Relaxed structures from a DFT study of one Ne atom in organosilicate glass (SiCOH) with one methyl group to three Si (modelled as Si30C10O55H30)

They can include metastable forms, forms that only their symmetry keeps from distorting, and reference structures, such as a clean host or a free molecule. Many lattices were held, and may come from another functional. Learned potentials proposed many of the starting structures, and made any amorphous part.

A cell of the film with one added Ne (10 C, 30 H, 1 Ne, 55 O and 30 Si atoms), relaxed in r2SCAN+rVV10:
126
Lattice="11.9512 -0.0943 0.067 -0.0942 12.1278 0.0674 0.0664 0.0679 11.9111" pbc="T T T"
O 2.616 5.843 0.121
Si 2.777 2.348 0.197
Si 9.559 11.709 0.289
O 3.005 10.614 0.41
O 8.791 3.566 0.62
Si 8.389 5.148 0.636
C 7.88 11.026 0.571
O 3.498 1.04 0.827
O 9.758 6.03 0.831
H 7.926 9.982 0.896
O 1.86 2.994 1.343
O 0.359 6.829 1.265
H 7.333 11.602 1.323
O 11.57 4.261 1.47
Si 2.773 11.783 1.505
O 10.526 11.505 1.597
Si 11.066 5.767 1.739
O 1.171 12.005 1.663
H 6.298 4.906 1.863
C 7.226 5.468 2.018
O 11.543 1.777 2.107
Si 0.476 3.208 2.116
H 6.971 6.53 2.081
Si 11.792 0.195 2.275
H 7.66 5.16 2.975
H 4.574 11.067 3.03
H 4.313 2.525 3.054
H 9.768 8.582 3.052
C 3.495 11.233 3.099
H 5.327 1.088 3.241
O 10.657 5.933 3.295
H 8.662 10.952 3.35
H 11.498 8.474 3.403
H 3.028 10.274 3.352
H 6.023 2.693 3.475
C 5.126 2.082 3.64
O 0.844 3.591 3.634
H 10.672 10.018 3.551
C 10.561 8.949 3.712
H 5.482 5.95 3.825
H 8.119 0.364 3.88
H 3.291 11.926 3.92
O 11.694 12.019 3.928
H 7.049 11.02 4.076
C 8.07 11.414 4.143
H 4.787 7.293 4.732
O 2.72 5.03 4.771
C 5.243 6.303 4.83
Si 10.579 5.659 4.889
Si 1.273 4.346 4.99
O 10.795 2.012 5.156
O 9.637 4.373 5.208
Si 11.42 0.52 5.302
Si 4.757 2.125 5.44
O 0.133 5.44 5.353
H 6.18 6.406 5.387
Si 10.206 8.578 5.474
O 9.953 6.961 5.622
Si 4.093 5.146 5.655
O 3.311 1.472 5.844
Si 8.749 11.068 5.824
O 8.31 2.196 5.932
O 4.758 3.684 5.896
Si 9.743 2.943 5.967
O 8.919 9.448 6.033
O 0.816 0.692 6.12
O 10.239 11.693 6.059
O 1.4 3.28 6.2
O 5.867 1.298 6.283
H 4.461 8.976 6.406
O 11.502 8.97 6.374
Si 1.911 1.79 6.585
Si 7.37 1.249 6.87
O 7.781 11.824 6.907
H 4.298 10.626 7.025
O 3.693 5.685 7.122
C 4.464 9.583 7.316
O 10.248 3.131 7.488
Si 0.074 9.161 7.821
O 1.688 9.217 7.786
H 5.457 9.51 7.768
O 1.269 5.967 8.125
H 5.868 6.681 8.09
O 2.067 1.714 8.194
H 7.631 6.546 8.262
O 7.434 1.842 8.356
Si 2.854 6.002 8.437
Si 3.153 9.034 8.472
O 11.439 10.375 8.63
O 11.496 7.787 8.731
C 6.694 6.72 8.804
Si 10.676 3.663 8.949
O 10.747 5.281 8.941
O 3.29 7.476 8.944
H 5.086 0.5 9.023
Si 0.022 6.403 9.074
H 4.141 1.971 9.239
H 6.738 7.729 9.226
O 0.207 3.238 9.275
Si 1.088 1.904 9.477
O 6.353 3.982 9.507
O 0.068 0.667 9.579
C 4.98 1.4 9.638
Si 6.537 2.364 9.617
O 3.179 4.938 9.611
O 3.22 9.887 9.855
O 9.616 3.17 10.042
Si 11.625 11.149 10.03
Si 6.513 5.478 10.141
O 0.519 6.412 10.613
Ne 9.219 8.233 10.634
H 4.739 1.071 10.651
O 1.965 2 10.819
O 0.89 10.621 10.816
O 10.282 11.036 10.911
O 7.415 2.071 10.96
Si 3.743 5.067 11.131
O 7.812 5.587 11.109
O 5.199 5.761 11.096
Si 2.28 9.892 11.169
Si 8.918 2.532 11.351
H 7.376 11.133 11.548
O 3.917 3.56 11.715
O 1.956 8.4 11.679
O 9.727 1.246 11.854
Si 1.404 6.908 11.872

A cell of the film with one added Ne (10 C, 30 H, 1 Ne, 55 O and 30 Si atoms), relaxed in r2SCAN+rVV10:
126
Lattice="11.9512 -0.0943 0.067 -0.0942 12.1278 0.0674 0.0664 0.0679 11.9111" pbc="T T T"
O 2.618 5.838 0.115
Si 2.778 2.346 0.194
Si 9.553 11.712 0.292
O 3.001 10.61 0.412
O 8.789 3.573 0.611
Si 8.393 5.156 0.627
C 7.872 11.038 0.578
O 3.495 1.038 0.827
O 9.764 6.035 0.824
H 7.913 9.995 0.905
O 1.86 2.997 1.338
O 0.365 6.827 1.263
H 7.329 11.618 1.33
O 11.569 4.26 1.47
Si 2.771 11.78 1.505
O 10.523 11.505 1.596
Si 11.07 5.769 1.736
O 1.17 12.002 1.663
H 6.301 4.917 1.854
C 7.229 5.478 2.008
O 11.545 1.776 2.102
Si 0.477 3.207 2.113
H 6.975 6.541 2.071
Si 11.791 0.194 2.273
H 7.665 5.171 2.965
H 4.572 11.065 3.031
H 4.307 2.534 3.057
H 9.785 8.582 3.051
C 3.493 11.23 3.099
H 5.32 1.096 3.241
O 10.661 5.938 3.291
H 8.661 10.947 3.345
H 11.513 8.474 3.411
H 3.028 10.27 3.35
H 6.018 2.7 3.474
C 5.121 2.09 3.642
O 0.846 3.585 3.632
H 10.685 10.018 3.556
C 10.574 8.949 3.715
H 5.497 5.945 3.828
H 8.118 0.361 3.873
H 3.288 11.921 3.922
O 11.693 12.018 3.925
H 7.049 11.017 4.072
C 8.07 11.411 4.137
H 4.794 7.291 4.725
O 2.724 5.02 4.764
C 5.249 6.301 4.829
Si 10.582 5.659 4.884
Ne 2.059 8.034 4.906
Si 1.275 4.342 4.987
O 10.794 2.01 5.152
O 9.641 4.372 5.202
Si 11.419 0.518 5.299
O 0.138 5.44 5.347
Si 4.756 2.13 5.443
H 6.182 6.406 5.393
Si 10.206 8.576 5.474
O 9.955 6.959 5.619
Si 4.093 5.148 5.653
O 3.31 1.474 5.845
Si 8.747 11.067 5.819
O 8.31 2.197 5.928
O 4.757 3.687 5.905
Si 9.744 2.943 5.962
O 8.916 9.446 6.026
O 0.816 0.691 6.117
O 10.238 11.69 6.056
O 1.398 3.279 6.201
O 5.867 1.299 6.281
H 4.44 8.978 6.397
O 11.494 8.968 6.384
Si 1.909 1.789 6.585
Si 7.37 1.249 6.866
O 7.78 11.824 6.901
H 4.283 10.629 7.017
O 3.685 5.7 7.112
C 4.45 9.586 7.308
O 10.249 3.131 7.482
Si 0.065 9.16 7.83
O 1.679 9.214 7.793
H 5.447 9.513 7.752
O 1.267 5.975 8.125
H 5.859 6.684 8.085
O 2.062 1.708 8.193
H 7.622 6.541 8.247
O 7.436 1.84 8.352
Si 2.853 6.008 8.434
Si 3.147 9.037 8.473
O 11.432 10.377 8.634
O 11.486 7.789 8.745
C 6.689 6.72 8.794
Si 10.676 3.66 8.945
O 10.747 5.279 8.939
O 3.29 7.48 8.947
H 5.085 0.505 9.013
Si 0.019 6.403 9.077
H 4.141 1.975 9.234
H 6.74 7.729 9.216
O 0.206 3.235 9.273
Si 1.086 1.901 9.477
O 6.36 3.983 9.502
O 0.064 0.665 9.588
C 4.98 1.403 9.631
Si 6.539 2.365 9.613
O 3.184 4.939 9.603
O 3.215 9.894 9.853
O 9.615 3.166 10.035
Si 11.618 11.147 10.036
Si 6.515 5.481 10.134
H 4.74 1.071 10.643
O 0.519 6.404 10.615
O 1.966 1.997 10.817
O 0.881 10.615 10.823
O 10.272 11.033 10.914
O 7.415 2.07 10.956
Si 3.746 5.064 11.124
O 7.818 5.599 11.098
O 5.203 5.757 11.093
Si 2.276 9.891 11.168
Si 8.917 2.533 11.347
H 7.365 11.146 11.557
O 3.918 3.556 11.708
O 1.96 8.396 11.672
O 9.726 1.249 11.855
Si 1.408 6.904 11.869

A cell of the film with one added Ne (10 C, 30 H, 1 Ne, 55 O and 30 Si atoms), relaxed in r2SCAN+rVV10:
126
Lattice="11.9512 -0.0943 0.067 -0.0942 12.1278 0.0674 0.0664 0.0679 11.9111" pbc="T T T"
O 2.615 5.84 0.124
Si 2.778 2.346 0.196
Si 9.557 11.711 0.29
O 3.003 10.611 0.416
O 8.784 3.567 0.616
Si 8.385 5.15 0.631
C 7.876 11.037 0.576
O 3.497 1.039 0.828
O 9.754 6.03 0.828
H 7.917 9.993 0.903
O 1.857 2.994 1.338
O 0.354 6.826 1.262
H 7.333 11.617 1.328
O 11.566 4.258 1.469
Si 2.772 11.783 1.508
O 10.526 11.505 1.595
Si 11.062 5.765 1.737
O 1.171 12.005 1.665
H 6.291 4.91 1.857
C 7.219 5.471 2.011
O 11.543 1.776 2.11
Si 0.476 3.208 2.115
H 6.965 6.534 2.074
Si 11.791 0.195 2.276
Ne 2.762 7.609 2.887
H 7.654 5.164 2.969
H 4.574 11.074 3.036
H 4.311 2.534 3.054
H 9.776 8.58 3.053
C 3.495 11.242 3.105
H 5.327 1.099 3.235
O 10.655 5.932 3.293
H 8.665 10.951 3.349
H 11.506 8.472 3.406
H 3.028 10.285 3.366
H 6.02 2.704 3.475
C 5.125 2.091 3.638
O 0.849 3.591 3.631
H 10.679 10.016 3.553
C 10.569 8.947 3.714
H 5.483 5.958 3.831
H 8.121 0.363 3.879
H 3.293 11.941 3.92
O 11.693 12.016 3.927
H 7.053 11.017 4.074
C 8.073 11.412 4.141
O 2.725 5.028 4.773
C 5.252 6.301 4.841
H 4.806 7.297 4.757
Si 10.581 5.659 4.887
Si 1.276 4.346 4.988
O 10.796 2.01 5.156
O 9.641 4.371 5.208
Si 11.421 0.517 5.301
O 0.137 5.442 5.348
Si 4.758 2.126 5.439
H 6.192 6.388 5.395
Si 10.208 8.576 5.475
O 9.955 6.959 5.621
Si 4.096 5.145 5.66
O 3.311 1.474 5.843
Si 8.75 11.067 5.823
O 8.311 2.195 5.93
O 4.761 3.683 5.901
Si 9.745 2.941 5.966
O 8.92 9.446 6.031
O 0.818 0.69 6.118
O 10.24 11.691 6.06
O 1.398 3.279 6.199
O 5.868 1.295 6.277
H 4.46 8.978 6.411
O 11.502 8.968 6.378
Si 1.911 1.79 6.584
Si 7.37 1.247 6.867
O 7.782 11.823 6.905
H 4.293 10.628 7.029
O 3.693 5.684 7.125
C 4.46 9.585 7.321
O 10.249 3.129 7.487
Si 0.072 9.159 7.826
O 1.686 9.211 7.79
H 5.454 9.515 7.773
O 1.267 5.974 8.122
H 5.862 6.68 8.084
O 2.064 1.712 8.192
H 7.625 6.533 8.251
O 7.432 1.842 8.352
Si 2.852 6.003 8.439
Si 3.151 9.033 8.477
O 11.441 10.377 8.632
O 11.489 7.789 8.74
C 6.691 6.714 8.795
Si 10.677 3.661 8.948
O 10.748 5.279 8.94
O 3.292 7.475 8.948
H 5.086 0.496 9.022
Si 0.021 6.404 9.075
H 4.14 1.966 9.237
H 6.744 7.724 9.216
O 0.207 3.236 9.276
Si 1.088 1.902 9.477
O 6.352 3.979 9.507
O 0.067 0.665 9.585
C 4.98 1.397 9.636
Si 6.536 2.361 9.615
O 3.172 4.937 9.613
O 3.215 9.887 9.859
O 9.615 3.17 10.04
Si 11.623 11.147 10.034
Si 6.51 5.478 10.136
H 4.739 1.067 10.649
O 0.523 6.408 10.612
O 1.969 1.997 10.816
O 0.886 10.618 10.824
O 10.276 11.033 10.911
O 7.416 2.066 10.956
Si 3.741 5.065 11.131
O 7.811 5.593 11.103
O 5.197 5.76 11.092
Si 2.277 9.89 11.175
Si 8.917 2.532 11.349
H 7.369 11.146 11.555
O 3.918 3.558 11.715
O 1.956 8.398 11.684
O 9.729 1.248 11.854
Si 1.404 6.905 11.873

A cell of the film with one added Ne (10 C, 30 H, 1 Ne, 55 O and 30 Si atoms), relaxed in r2SCAN+rVV10:
126
Lattice="11.9512 -0.0943 0.067 -0.0942 12.1278 0.0674 0.0664 0.0679 11.9111" pbc="T T T"
O 2.623 5.833 0.119
Si 2.78 2.344 0.196
Si 9.556 11.71 0.291
O 3.002 10.61 0.409
O 8.786 3.57 0.615
Si 8.396 5.156 0.625
C 7.875 11.035 0.581
O 3.497 1.036 0.829
O 9.77 6.03 0.819
H 7.918 9.992 0.911
O 1.862 2.996 1.338
O 0.368 6.82 1.268
H 7.333 11.615 1.333
O 11.568 4.254 1.477
Si 2.777 11.776 1.508
Ne 4.556 8.046 1.605
O 10.53 11.501 1.592
Si 11.07 5.764 1.738
O 1.177 11.994 1.677
H 6.293 4.95 1.84
C 7.231 5.492 2.002
O 11.551 1.77 2.106
Si 0.481 3.203 2.118
H 6.997 6.559 2.067
Si 11.794 0.188 2.277
H 7.656 5.173 2.96
H 4.595 11.064 3.015
H 4.313 2.531 3.053
H 9.769 8.58 3.054
C 3.514 11.221 3.093
H 5.325 1.093 3.242
O 10.651 5.935 3.29
H 3.058 10.256 3.342
H 8.664 10.948 3.349
H 11.5 8.475 3.406
H 6.023 2.697 3.473
C 5.126 2.088 3.64
O 0.853 3.581 3.636
H 10.671 10.018 3.554
C 10.562 8.948 3.714
H 5.477 5.956 3.814
H 8.117 0.36 3.877
H 3.312 11.906 3.921
O 11.683 12.012 3.929
H 7.051 11.013 4.075
C 8.071 11.411 4.141
H 4.77 7.297 4.715
O 2.717 5.032 4.774
C 5.236 6.311 4.818
Si 10.574 5.658 4.884
Si 1.272 4.344 4.991
O 10.792 2.011 5.152
O 9.633 4.372 5.205
Si 11.416 0.519 5.301
O 0.129 5.437 5.346
Si 4.756 2.132 5.439
H 6.173 6.426 5.373
Si 10.204 8.575 5.475
O 9.949 6.959 5.619
Si 4.093 5.153 5.652
O 3.309 1.48 5.84
Si 8.746 11.068 5.824
O 8.308 2.194 5.93
O 4.759 3.691 5.895
Si 9.741 2.942 5.964
O 8.917 9.447 6.033
O 0.815 0.694 6.115
O 10.235 11.696 6.065
O 1.396 3.282 6.206
O 5.863 1.303 6.285
H 4.458 8.976 6.407
O 11.498 8.963 6.379
Si 1.908 1.791 6.584
Si 7.367 1.248 6.868
O 7.774 11.823 6.903
H 4.291 10.627 7.024
O 3.699 5.698 7.118
C 4.459 9.584 7.316
O 10.246 3.128 7.485
Si 0.071 9.154 7.825
O 1.685 9.208 7.785
H 5.453 9.515 7.768
O 1.275 5.968 8.127
H 5.856 6.687 8.091
O 2.065 1.706 8.193
H 7.619 6.541 8.248
O 7.436 1.839 8.355
Si 2.861 6.005 8.437
Si 3.15 9.034 8.474
O 11.438 10.37 8.632
O 11.495 7.783 8.741
C 6.688 6.719 8.798
Si 10.677 3.657 8.947
O 10.754 5.275 8.94
H 5.09 0.498 9.021
O 3.293 7.478 8.951
Si 0.026 6.398 9.077
H 4.143 1.969 9.23
H 6.742 7.727 9.223
O 0.205 3.227 9.275
Si 1.089 1.895 9.477
O 6.359 3.981 9.504
O 0.071 0.656 9.587
C 4.982 1.4 9.634
Si 6.539 2.363 9.615
O 3.192 4.937 9.606
O 3.21 9.892 9.853
O 9.615 3.168 10.04
Si 11.62 11.14 10.035
Si 6.518 5.478 10.136
H 4.737 1.073 10.646
O 0.525 6.402 10.616
O 1.969 1.994 10.818
O 0.877 10.604 10.828
O 10.27 11.032 10.909
O 7.415 2.069 10.959
Si 3.752 5.06 11.128
O 7.826 5.594 11.093
O 5.209 5.753 11.101
Si 2.276 9.886 11.171
Si 8.917 2.532 11.35
H 7.367 11.14 11.561
O 3.922 3.552 11.71
O 1.965 8.391 11.679
O 9.727 1.248 11.857
Si 1.411 6.899 11.873

A cell of the film with one added Ne (10 C, 30 H, 1 Ne, 55 O and 30 Si atoms), relaxed in r2SCAN+rVV10:
126
Lattice="11.9512 -0.0943 0.067 -0.0942 12.1278 0.0674 0.0664 0.0679 11.9111" pbc="T T T"
O 2.62 5.854 0.113
Si 2.768 2.364 0.183
Si 9.533 11.728 0.279
O 2.985 10.635 0.395
O 8.773 3.593 0.598
Si 8.382 5.179 0.608
C 7.85 11.058 0.569
O 3.486 1.057 0.818
O 9.756 6.053 0.808
H 7.888 10.016 0.901
O 1.846 3.01 1.325
O 0.358 6.836 1.257
H 7.308 11.642 1.317
O 11.556 4.272 1.451
Si 2.756 11.801 1.494
O 10.51 11.517 1.577
O 1.155 12.023 1.648
Si 11.058 5.78 1.722
H 6.285 4.948 1.827
C 7.214 5.508 1.983
H 6.961 6.571 2.041
O 11.527 1.79 2.09
Si 0.462 3.22 2.099
Si 11.774 0.209 2.258
H 7.643 5.203 2.944
H 9.778 8.592 3.032
H 4.553 11.088 3.027
H 4.291 2.575 3.06
C 3.474 11.255 3.091
H 5.295 1.128 3.224
O 10.644 5.941 3.277
H 3.005 10.298 3.349
H 8.653 10.96 3.331
Ne 2.339 7.733 3.406
H 11.504 8.479 3.406
H 6.004 2.725 3.474
H 10.68 10.024 3.548
C 5.104 2.119 3.637
O 0.829 3.599 3.618
C 10.564 8.955 3.704
H 5.402 5.965 3.774
H 8.104 0.37 3.862
H 3.269 11.953 3.907
O 11.673 12.028 3.909
H 7.038 11.023 4.051
C 8.058 11.419 4.122
O 2.706 5.02 4.769
C 5.226 6.294 4.8
H 4.799 7.301 4.754
Si 10.564 5.664 4.871
Si 1.254 4.345 4.98
O 10.78 2.014 5.15
O 9.624 4.375 5.186
Si 11.403 0.52 5.287
O 0.118 5.445 5.338
H 6.193 6.353 5.311
Si 4.74 2.14 5.439
Si 10.188 8.58 5.461
O 9.934 6.963 5.604
Si 4.078 5.152 5.651
O 3.294 1.478 5.832
Si 8.731 11.071 5.805
O 8.295 2.202 5.92
O 4.737 3.692 5.919
Si 9.728 2.95 5.953
O 8.897 9.449 6.011
O 10.223 11.69 6.042
O 0.803 0.686 6.101
O 1.372 3.276 6.189
O 5.852 1.304 6.272
H 4.438 8.99 6.399
O 11.476 8.97 6.372
Si 1.892 1.788 6.572
Si 7.355 1.253 6.856
O 7.765 11.828 6.888
H 4.261 10.645 7.001
O 3.683 5.724 7.106
C 4.436 9.606 7.303
O 10.231 3.149 7.473
Si 0.05 9.168 7.817
O 1.664 9.224 7.772
H 5.43 9.547 7.755
O 1.259 5.987 8.115
H 5.843 6.712 8.073
O 2.046 1.707 8.18
H 7.606 6.56 8.22
O 7.423 1.841 8.344
Si 2.845 6.027 8.427
Si 3.128 9.055 8.462
O 11.42 10.386 8.622
O 11.477 7.799 8.738
C 6.679 6.741 8.776
Si 10.665 3.671 8.936
O 10.743 5.289 8.937
O 3.276 7.5 8.941
H 5.045 0.548 8.982
Si 0.014 6.415 9.071
H 4.125 2.029 9.232
H 6.74 7.748 9.2
O 0.192 3.237 9.259
Si 1.075 1.906 9.467
O 6.361 4.002 9.478
O 0.058 0.668 9.588
C 4.958 1.438 9.614
Si 6.527 2.383 9.598
O 3.176 4.958 9.595
O 3.183 9.916 9.84
O 9.602 3.178 10.026
Si 11.598 11.152 10.028
Si 6.512 5.499 10.113
H 4.72 1.095 10.623
O 0.522 6.421 10.607
O 1.959 2.013 10.804
O 0.847 10.607 10.826
O 7.397 2.09 10.946
O 10.244 11.05 10.895
Si 3.743 5.08 11.115
O 7.816 5.619 11.075
O 5.201 5.769 11.078
Si 2.256 9.905 11.164
Si 8.9 2.551 11.337
H 7.346 11.163 11.547
O 3.91 3.573 11.7
O 1.961 8.409 11.679
O 9.706 1.266 11.848
Si 1.406 6.917 11.866

A cell of the film with one added Ne (10 C, 30 H, 1 Ne, 55 O and 30 Si atoms), relaxed in r2SCAN+rVV10:
126
Lattice="11.9512 -0.0943 0.067 -0.0942 12.1278 0.0674 0.0664 0.0679 11.9111" pbc="T T T"
O 2.643 5.856 0.12
Si 2.795 2.354 0.204
Ne 10.558 8.601 0.162
Si 9.578 11.731 0.314
O 3.007 10.625 0.416
O 8.742 3.594 0.634
Si 8.384 5.185 0.633
C 7.913 11.023 0.614
O 3.513 1.052 0.848
O 9.774 6.029 0.836
H 7.976 9.975 0.924
O 1.861 3.01 1.33
O 0.386 6.777 1.301
H 7.369 11.581 1.381
O 11.539 4.223 1.483
Si 2.819 11.783 1.53
O 10.587 11.482 1.581
Si 11.069 5.74 1.754
O 1.226 11.987 1.758
H 6.282 4.995 1.853
C 7.217 5.546 2.001
H 6.977 6.613 2.046
O 11.58 1.75 2.139
Si 0.485 3.198 2.124
Si 11.822 0.171 2.31
H 7.645 5.249 2.965
H 4.696 11.088 2.968
H 4.353 2.586 3.063
H 9.77 8.567 3.064
C 3.617 11.222 3.084
H 5.357 1.141 3.237
O 10.645 5.913 3.306
H 3.186 10.245 3.333
H 11.499 8.443 3.411
H 8.72 10.96 3.363
H 6.061 2.738 3.498
C 5.159 2.131 3.649
O 0.864 3.602 3.633
H 10.69 9.997 3.551
C 10.569 8.93 3.719
H 5.477 5.981 3.834
H 8.205 0.389 3.881
H 3.427 11.892 3.926
O 11.663 11.991 3.961
H 7.099 11.069 4.062
C 8.128 11.439 4.145
O 2.732 5.044 4.777
C 5.252 6.321 4.847
H 4.803 7.316 4.768
Si 10.581 5.654 4.903
Si 1.285 4.358 4.991
O 10.81 2.009 5.184
O 9.65 4.367 5.242
Si 11.427 0.514 5.334
Si 4.773 2.151 5.446
O 0.144 5.45 5.354
H 6.197 6.41 5.394
Si 10.206 8.571 5.482
O 9.95 6.956 5.632
Si 4.099 5.165 5.669
O 3.323 1.491 5.825
Si 8.765 11.074 5.839
O 8.324 2.189 5.949
O 4.763 3.705 5.921
Si 9.757 2.937 5.996
O 8.922 9.45 6.032
O 0.838 0.695 6.13
O 10.249 11.7 6.118
O 1.407 3.289 6.2
O 5.873 1.316 6.294
H 4.466 8.985 6.442
O 11.494 8.962 6.393
Si 1.929 1.803 6.581
Si 7.375 1.245 6.879
O 7.77 11.816 6.906
O 3.687 5.712 7.13
H 4.286 10.632 7.064
C 4.457 9.589 7.354
O 10.252 3.12 7.521
Si 0.068 9.149 7.839
O 1.681 9.191 7.791
H 5.448 9.523 7.813
O 1.266 5.97 8.149
H 5.861 6.672 8.075
O 2.101 1.74 8.189
H 7.625 6.535 8.227
O 7.449 1.828 8.369
Si 2.854 6.007 8.454
Si 3.139 9.031 8.497
O 11.449 10.369 8.649
C 6.695 6.714 8.779
O 11.484 7.783 8.758
H 5.07 0.535 9.002
Si 10.689 3.653 8.98
O 10.75 5.273 8.974
O 3.287 7.476 8.979
Si 0.02 6.401 9.102
H 6.747 7.726 9.193
H 4.153 2.013 9.27
O 0.229 3.242 9.291
Si 1.124 1.914 9.474
O 6.396 3.981 9.519
O 0.113 0.669 9.559
C 4.987 1.419 9.643
Si 6.557 2.36 9.628
O 3.192 4.932 9.615
O 3.173 9.893 9.872
Si 11.626 11.168 10.036
O 9.643 3.155 10.083
Si 6.534 5.487 10.131
H 4.753 1.066 10.65
O 0.525 6.415 10.639
O 1.998 1.996 10.819
O 0.854 10.628 10.869
O 10.257 11.12 10.881
O 7.43 2.051 10.97
Si 3.764 5.07 11.132
O 7.835 5.632 11.094
O 5.22 5.762 11.088
Si 2.252 9.9 11.199
Si 8.916 2.54 11.389
H 7.396 11.136 11.6
O 3.937 3.567 11.726
O 1.935 8.41 11.724
O 9.725 1.278 11.948
Si 1.415 6.902 11.897

A cell of the film with one added Ne (10 C, 30 H, 1 Ne, 55 O and 30 Si atoms), relaxed in r2SCAN+rVV10:
126
Lattice="12.0529 -0.1665 0.149 -0.1665 11.8521 0.194 0.1479 0.1981 12.4905" pbc="T T T"
O 10.381 0.08 0.242
O 3.809 9.129 0.533
C 8.352 9.467 0.535
H 2.931 3.97 0.553
H 9.429 9.64 0.576
O 4.226 1.167 0.677
Si 2.646 1.555 0.761
Si 8.739 5.383 0.759
H 7.864 10.317 1.016
O 5.672 7.343 1.124
H 8.121 8.577 1.125
O 6.656 2.093 1.158
C 2.384 3.31 1.237
H 1.322 3.574 1.19
H 10.26 7.258 1.203
O 9.313 2.148 1.43
Si 10.11 0.768 1.677
Si 5.456 1.157 1.699
O 7.932 4.337 1.715
H 2.8 6.344 1.674
Si 4.413 8.194 1.721
O 1.905 0.54 1.821
C 9.723 6.52 1.805
Si 7.908 2.754 1.951
O 5.854 11.504 2.124
H 2.745 3.501 2.252
H 10.461 5.92 2.347
C 3.148 7.063 2.421
O 11.481 1.084 2.48
H 9.114 7.05 2.544
O 9.011 11.61 2.702
H 2.283 7.627 2.782
Si 0.727 0.471 2.932
O 4.986 9.132 2.926
O 4.921 1.714 3.137
H 11.728 7.731 3.166
H 3.563 6.5 3.263
Si 5.72 10.478 3.383
O 0.117 10.796 3.447
O 7.761 2.41 3.511
O 7.21 10.149 3.938
Si 8.595 10.969 4.122
C 11.732 7.915 4.242
O 1.211 1.173 4.299
H 0.671 7.826 4.48
O 4.873 11.249 4.546
Si 4.936 1.009 4.606
Si 11.358 9.665 4.636
O 9.752 9.96 4.587
H 11.003 7.242 4.703
O 8.566 0.346 4.978
Si 7.772 1.766 4.982
O 3.621 1.438 5.391
O 6.236 1.517 5.435
H 6.273 7.801 5.453
H 1.76 3.939 5.605
Si 2.023 1.492 5.671
O 8.509 2.828 5.926
H 6.885 6.206 5.928
H 5.147 6.544 5.998
C 6.14 6.976 6.161
O 11.823 9.996 6.152
C 1.513 3.134 6.305
H 0.43 3.147 6.473
O 1.739 0.359 6.791
H 11.967 6.662 7.023
H 2.003 3.34 7.261
Si 8.924 3.226 7.424
O 9.722 4.63 7.401
H 0.743 5.453 7.625
Si 11.325 10.107 7.679
C 0.047 6.275 7.808
Si 6.329 7.556 7.892
O 3.203 10.306 7.935
O 10.488 11.469 7.894
O 9.874 2.059 8.04
O 10.385 8.849 8.029
Ne 4.402 2.211 8.116
O 7.775 8.291 8.073
O 5.176 8.64 8.245
Si 1.921 11.246 8.218
O 8.095 0.082 8.284
O 7.58 3.336 8.314
H 3.633 4.733 8.338
Si 9.636 0.531 8.526
H 0.501 6.957 8.534
O 0.608 10.305 8.456
Si 10.494 5.476 8.579
O 6.219 6.299 8.926
Si 9.166 8.217 8.886
Si 4.46 9.921 8.892
O 5.436 11.213 8.927
O 9.536 6.666 9.134
H 3.103 6.2 9.173
C 3.594 5.231 9.312
O 2.419 0.266 9.357
Si 6.748 11.848 9.609
O 10.696 4.453 9.816
Si 7.172 3.01 9.852
O 6.635 1.49 9.971
H 2.974 4.622 9.978
Si 5.297 5.45 9.965
O 9.85 0.447 10.13
O 5.995 4.014 10.268
O 9.038 9.046 10.27
O 3.943 9.556 10.377
O 0.222 0.325 10.683
H 1.297 7.996 10.679
O 8.496 3.207 10.771
O 7.212 10.917 10.834
Si 1.815 0.24 10.86
Si 10.005 3.728 11.076
O 6.671 8.411 11.239
Si 10.909 0.859 11.273
Si 7.869 9.518 11.315
O 10.976 2.47 11.402
O 5.254 6.229 11.403
H 2.507 7.001 11.517
C 1.926 7.927 11.574
O 2.256 1.519 11.736
Si 3.015 9.406 11.698
O 2.088 10.741 11.816
Si 6.379 7.113 12.158
O 9.93 4.772 12.3
O 7.774 6.314 12.325
H 1.259 7.861 12.44
